Relaxed structures: Fm-3m Pt(110) on Pm-3m ZrRu(110)

4 cells of Pt(110) on 3 of ZrRu(110), with [1-10] along [1-11]; the film is strained by +1.3% and +1.3% in the plane and −1.3% along its normal. The learned potential PET-MAD placed the film on the substrate, for up to three pairs of terminations. DFT then relaxed up to 6 Å on each side of the interface, with the rest of the substrate held and the rest of the film rigid, and the same atoms of each slab alone.

The interface (Pt36Ru15Zr15), relaxed in r2SCAN+rVV10:
66
Lattice="3.2541 4.602 0 -6.5082 4.602 0 0 0 35.84" pbc="T T F"
Zr -6.502 4.602 6.849
Zr -3.248 4.602 6.849
Zr 0.007 4.602 6.849
Ru -1.62 2.298 7.097
Ru -4.874 6.9 7.097
Ru -1.62 6.9 7.097
Zr -3.248 2.301 9.165
Zr 0.006 2.301 9.165
Ru -4.882 4.6 9.184
Ru -1.628 4.6 9.184
Ru 1.627 4.6 9.184
Zr -3.248 6.904 9.165
Zr 0 0 11.504
Ru -1.627 2.301 11.504
Ru 1.627 2.301 11.504
Zr -3.254 4.602 11.504
Zr 0 4.602 11.504
Ru -1.627 6.903 11.504
Ru -4.881 4.602 13.723
Zr -3.254 6.904 13.746
Zr -3.229 2.29 13.844
Zr -0.025 2.313 13.845
Ru -1.628 4.627 13.803
Ru 1.628 4.578 13.804
Ru 1.517 2.191 15.923
Ru -1.516 7.013 15.922
Ru -1.628 2.3 16.064
Zr -3.256 4.789 16.094
Zr -3.25 9.018 16.096
Zr 0.001 4.605 16.42
Pt 0.055 1.348 18.142
Pt -3.312 3.258 18.142
Pt 1.704 3.519 18.19
Pt -1.706 5.688 18.189
Pt -0.853 3.486 19.502
Pt -4.08 5.731 19.461
Pt 0.851 5.722 19.501
Pt -2.43 8.08 19.461
Pt 0.003 1.168 20.879
Pt -3.258 3.44 20.88
Pt 1.647 3.438 20.879
Pt -1.648 5.771 20.878
Pt -0.814 3.461 22.241
Pt 0.815 5.748 22.241
Pt -4.074 5.753 22.236
Pt -2.434 8.058 22.237
Pt 0.001 1.153 23.619
Pt -3.253 3.454 23.619
Pt 1.628 3.454 23.619
Pt -1.626 5.755 23.619
Pt -0.81 3.455 24.963
Pt -4.064 5.756 24.963
Pt 0.817 5.756 24.963
Pt -2.437 8.057 24.963
Pt 0.005 1.155 26.317
Pt -3.249 3.456 26.317
Pt 1.632 3.456 26.317
Pt -1.622 5.757 26.317
Pt -0.804 3.454 27.825
Pt -4.058 5.755 27.825
Pt 0.823 5.755 27.825
Pt -2.431 8.056 27.825
Pt 0.012 1.154 28.954
Pt -3.242 3.455 28.954
Pt 1.639 3.455 28.954
Pt -1.615 5.756 28.954

The strained slab of Fm-3m Pt(110) alone (Pt36), relaxed in r2SCAN+rVV10:
36
Lattice="3.2541 4.602 0 -6.5082 4.602 0 0 0 24" pbc="T T F"
Pt 0.021 1.168 6.683
Pt -3.233 3.47 6.683
Pt 1.649 3.47 6.683
Pt -1.606 5.77 6.683
Pt -0.796 3.466 7.807
Pt -4.051 5.767 7.806
Pt 0.83 5.768 7.807
Pt -2.423 8.068 7.806
Pt 0.007 1.157 9.314
Pt -3.247 3.458 9.314
Pt 1.634 3.458 9.314
Pt -1.62 5.759 9.314
Pt -0.81 3.456 10.629
Pt -4.064 5.757 10.628
Pt 0.817 5.757 10.629
Pt -2.437 8.058 10.628
Pt 0.003 1.156 12.007
Pt -3.251 3.457 12.007
Pt 1.63 3.457 12.007
Pt -1.624 5.758 12.007
Pt -0.808 3.458 13.351
Pt -4.063 5.759 13.351
Pt 0.819 5.759 13.351
Pt -2.436 8.06 13.351
Pt 0.007 1.158 14.705
Pt -3.247 3.459 14.705
Pt 1.634 3.459 14.705
Pt -1.62 5.76 14.705
Pt -0.802 3.457 16.213
Pt -4.056 5.758 16.213
Pt 0.825 5.758 16.213
Pt -2.429 8.059 16.213
Pt 0.014 1.157 17.342
Pt -3.24 3.458 17.342
Pt 1.641 3.458 17.342
Pt -1.613 5.759 17.342
